LiScRu2O6 (Pmc21)

LiScRu2O6 was built from LiScTi2O6 (Pmc21; itself a constructed crystal) by replacing Ti by Ru.

How was it computed?
The geometry is from r2SCAN (VASP, 520 eV cutoff) under symmetry constraints. Single-point runs followed with N12 (VASP). Values from the machine-learned potential SevenNet-l3i5 follow a separate relaxation.

Computing times, on virtual CPUs of a shared Intel Xeon server
Method | k-points | One run
r2SCAN (VASP) | 4×6×6 | not given
N12 (VASP) | 4×6×6 | not given
SevenNet-l3i5 | n/a | 1.4 s on 1 CPU
PBEsol+DMFT (w2dynamics) | 8×6×6 | 19 min on 8 CPUs
One run is the wall time to compute the 20-atom cell from scratch, at fixed geometry with those k-points, plus any analysis of its bands, orbitals and charges, which differs between methods. DMFT's k-points and times are for primitive cells, which can have fewer atoms, and one run covers its bands and all the iterations of its loop.

N12 is a nonseparable gradient functional of the Minnesota family, fitted to molecules and solids. The density of states is a broadened average over interpolated bands, and can be 20% or more from the value at the Fermi level itself.

Where are the atoms?
{"space_group": "Pmc21 (No. 26)", "abc_angstrom": [7.417, 5.053, 5.345], "angles": [90, 90, 90], "sites": [["Li", "2a", 0, 0.2387, 0.1509], ["O", "2a", 0, 0.1195, 0.5361], ["O", "2b", 0.5, 0.6049, 0.1794], ["O", "4c", 0.184, 0.5816, 0.4333], ["O", "4c", 0.3229, 0.0605, 0.308], ["Sc", "2b", 0.5, 0.2187, 0.0415], ["Ru", "4c", 0.2339, 0.7369, 0.1138]]}

What does the calculation predict?
Property | Method and value
Formation energy (eV/atom) | r2SCAN gives −1.958, SevenNet-l3i5 gives −1.716
Volume per atom (Å³) | r2SCAN gives 10.02, SevenNet-l3i5 gives 10.42
Density of states within 0.4 eV of E_F (states/eV per atom) | r2SCAN gives 0.64, N12 gives 0.70

It has no band gap in r2SCAN, and the states at the Fermi level are mainly Ru d and O p. The hybrid HSE06 in the program VASP has no result, as it failed a test of convergence. Dynamical mean-field theory (PBEsol+DMFT in w2dynamics; U = 4.8 eV and J = 0.62 eV on Ru d; a static U of 8 eV on O p) describes the paramagnet at 600 K. Such results depend on U and J, and some true Mott insulators stay metals. The paramagnet is a metal whose quasiparticles are damped, so its mass enhancement is rough. It has a mass enhancement of 2.2 and unscreened d moments of up to 1.1 μB.